Relaxed surfaces of SrZn2Ni3 (P6/mmm)

Miller indices refer to the conventional cell with roughly a = 5.2 Å, c = 3.9 Å. A slab's termination, or an adsorbate's site, needn't be the most stable one. Unless it was free, the lattice is the bulk crystal's, which may come from another functional.

A (10-10) slab (6 Ni, 2 Sr and 4 Zn atoms), relaxed in RPBE with the first 6 atoms held:
12
Lattice="3.9426 0 0 0 5.3873 0 0 0 23.176" pbc="T T F"
Sr 0 0 6.327
Ni 1.971 2.694 6.7
Zn 0 2.694 8.064
Ni 1.971 1.347 8.783
Ni 1.971 4.041 8.783
Zn 0 0 9.56
Sr 0 2.694 11.144
Ni 1.971 0 11.169
Zn 0 0 12.957
Ni 1.971 1.438 13.258
Ni 1.971 3.95 13.258
Zn 0 2.694 14.21

A (10-10) slab (6 Ni, 2 Sr and 4 Zn atoms), relaxed in RPBE with the first 6 atoms held:
12
Lattice="3.9426 0 0 0 5.3873 0 0 0 23.176" pbc="T T F"
Zn 0 2.694 6.501
Ni 1.971 1.438 7.456
Ni 1.971 3.949 7.456
Zn 0 0 7.755
Ni 1.971 0 9.56
Sr 0 2.694 9.56
Zn 0 0 11.167
Ni 1.971 1.279 11.967
Ni 1.971 4.108 11.967
Zn 0 2.694 12.621
Ni 1.971 2.694 13.99
Sr 0 0 14.397

A (10-10) slab with N added as an adsorbate (1 N, 12 Ni, 4 Sr and 8 Zn atoms), relaxed in RPBE with the first 12 atoms held:
25
Lattice="3.9426 5.3873 0 -3.9426 5.3873 0 0 0 23.176" pbc="T T F"
Zn 0 2.694 6.501
Zn 0 8.081 6.501
Ni -1.971 3.949 7.456
Ni 1.971 3.949 7.456
Ni -1.971 6.826 7.456
Ni 1.971 6.826 7.456
Zn 0 0 7.755
Zn 0 5.387 7.755
Sr 0 2.694 9.56
Ni -1.971 5.387 9.56
Ni 1.971 5.387 9.56
Sr 0 8.081 9.56
Zn 0 0.037 11.179
Zn 0 5.351 11.179
Ni -2.02 4.07 11.94
Ni 2.02 4.07 11.94
Ni -1.922 6.704 11.94
Ni 1.922 6.704 11.94
Zn 0 2.694 12.404
Zn 0 8.081 12.836
Ni -1.674 2.694 14.097
Ni 1.674 2.694 14.097
Sr 0 0.029 14.376
Sr 0 5.359 14.376
N 0 2.694 14.768

A (10-10) slab with N added as an adsorbate (1 N, 12 Ni, 4 Sr and 8 Zn atoms), relaxed in RPBE with the first 12 atoms held:
25
Lattice="3.9426 5.3873 0 -3.9426 5.3873 0 0 0 23.176" pbc="T T F"
Sr 0 0 6.327
Sr 0 5.387 6.327
Ni -1.971 2.694 6.7
Ni 1.971 2.694 6.7
Zn 0 2.694 8.064
Zn 0 8.081 8.064
Ni -1.971 4.041 8.783
Ni 1.971 4.041 8.783
Ni -1.971 6.734 8.783
Ni 1.971 6.734 8.783
Zn 0 0 9.56
Zn 0 5.387 9.56
Ni -1.971 5.366 11.135
Ni 1.971 5.409 11.135
Sr 0 2.694 11.159
Sr 0 8.081 11.159
Zn 0 0 12.813
Zn 0 5.387 12.813
Ni -1.971 3.972 13.294
Ni 1.971 6.803 13.294
Ni 1.971 4.191 13.398
Ni -1.971 6.584 13.398
Zn -0.072 2.694 14.295
Zn 0.072 8.081 14.295
N 1.971 2.694 14.404
